Relaxed structures from a DFT study of Mo vacancy in Mo3Al (Pm-3n)

They can include metastable forms and reference structures, such as a clean host or a free molecule. Learned potentials proposed many of the starting structures, and made any amorphous part.

A periodic cell (Al32Mo95), relaxed in r2SCAN:
127
Lattice="9.8923 9.8923 0 9.8923 0 9.8923 9.8923 -9.8923 0" pbc="T T T"
Mo 7.419 -6.183 0.002
Mo 12.363 -6.185 0.009
Al 9.893 -4.945 -0.001
Mo 7.417 -3.711 0.002
Mo 7.412 -1.237 0.005
Mo 12.368 -1.235 0.003
Al 0.049 0 0.046
Al 4.947 0 0.01
Al 14.856 0 0.005
Mo 7.412 1.236 0.005
Mo 12.368 1.235 0.003
Mo 7.417 3.71 0.002
Al 4.945 4.947 -0.001
Al 9.893 4.944 -0.001
Al 14.837 4.945 -0.001
Mo 7.419 6.183 0.002
Mo 12.363 6.184 0.009
Mo 9.862 -7.392 1.238
Mo 4.925 -2.48 1.239
Mo 9.89 -2.47 1.237
Mo 14.847 -2.468 1.236
Mo 4.925 2.479 1.239
Mo 9.89 2.469 1.238
Mo 14.846 2.468 1.236
Mo 9.862 7.391 1.238
Al 12.317 -7.466 2.473
Mo 13.595 -4.961 2.473
Mo 8.655 -4.941 2.473
Mo 11.129 -4.942 2.473
Mo 16.073 -4.944 2.473
Al 7.402 -2.468 2.473
Al 12.371 -2.475 2.473
Al 17.311 -2.462 2.473
Mo 3.626 0 2.472
Mo 6.126 0 2.473
Mo 8.648 0 2.473
Mo 11.129 0 2.473
Mo 13.61 0 2.473
Mo 16.132 0 2.473
Mo 18.632 0 2.472
Al 7.402 2.467 2.473
Al 12.371 2.474 2.473
Al 17.311 2.462 2.473
Mo 8.655 4.94 2.473
Mo 11.129 4.942 2.473
Mo 16.073 4.944 2.473
Mo 13.595 4.961 2.473
Al 12.317 7.466 2.473
Mo 14.817 -7.413 3.706
Mo 9.89 -2.47 3.708
Mo 14.846 -2.468 3.709
Mo 19.755 -2.501 3.707
Mo 9.89 2.469 3.708
Mo 14.846 2.468 3.709
Mo 19.755 2.5 3.707
Mo 14.817 7.413 3.706
Mo 12.363 -6.185 4.936
Mo 17.31 -6.182 4.944
Al 9.893 -4.945 4.946
Al 14.837 -4.945 4.946
Mo 12.365 -3.711 4.946
Mo 17.311 -3.71 4.943
Mo 7.411 -1.237 4.94
Mo 12.368 -1.235 4.942
Al 4.947 0 4.934
Al 9.887 0 4.947
Al 14.856 0 4.94
Al 19.833 0 4.899
Mo 7.411 1.236 4.94
Mo 12.368 1.235 4.942
Mo 12.365 3.711 4.947
Mo 17.311 3.709 4.943
Al 9.893 4.944 4.946
Al 14.837 4.945 4.946
Mo 12.363 6.184 4.936
Mo 17.31 6.182 4.944
Mo 17.333 -1.234 4.952
Mo 22.288 -1.235 4.973
Mo 17.333 1.233 4.952
Mo 22.288 1.234 4.973
Mo 14.839 -7.422 6.182
Mo 9.893 -2.474 6.183
Mo 14.841 -2.471 6.183
Mo 19.787 -2.463 6.18
Mo 9.893 2.474 6.184
Mo 14.841 2.471 6.183
Mo 19.787 2.463 6.18
Mo 14.839 7.422 6.182
Al 17.313 -7.419 7.418
Mo 13.601 -4.946 7.419
Mo 16.075 -4.946 7.419
Mo 18.549 -4.946 7.419
Mo 21.021 -4.946 7.419
Al 12.365 -2.474 7.417
Al 17.313 -2.474 7.42
Al 22.258 -2.474 7.421
Mo 8.663 0 7.434
Mo 11.129 0 7.415
Mo 13.603 0 7.413
Mo 16.077 0 7.421
Mo 18.555 0 7.404
Mo 21.021 0 7.423
Mo 23.496 0 7.424
Mo 25.97 0 7.416
Al 12.365 2.473 7.417
Al 17.313 2.473 7.42
Al 22.258 2.473 7.42
Mo 13.601 4.946 7.419
Mo 16.075 4.946 7.419
Mo 18.549 4.946 7.419
Mo 21.021 4.946 7.419
Al 17.313 7.419 7.418
Mo 19.787 -7.429 8.657
Mo 14.839 -2.471 8.655
Mo 19.786 -2.474 8.654
Mo 24.733 -2.471 8.655
Mo 14.839 2.47 8.655
Mo 19.786 2.474 8.654
Mo 24.733 2.471 8.655
Mo 19.787 7.429 8.657
Mo 22.257 -3.711 9.891
Mo 12.396 -1.235 9.865
Mo 27.225 -1.234 9.886
Al 19.78 0 9.89
Mo 12.396 1.234 9.865
Mo 27.225 1.233 9.886
Mo 22.257 3.711 9.891
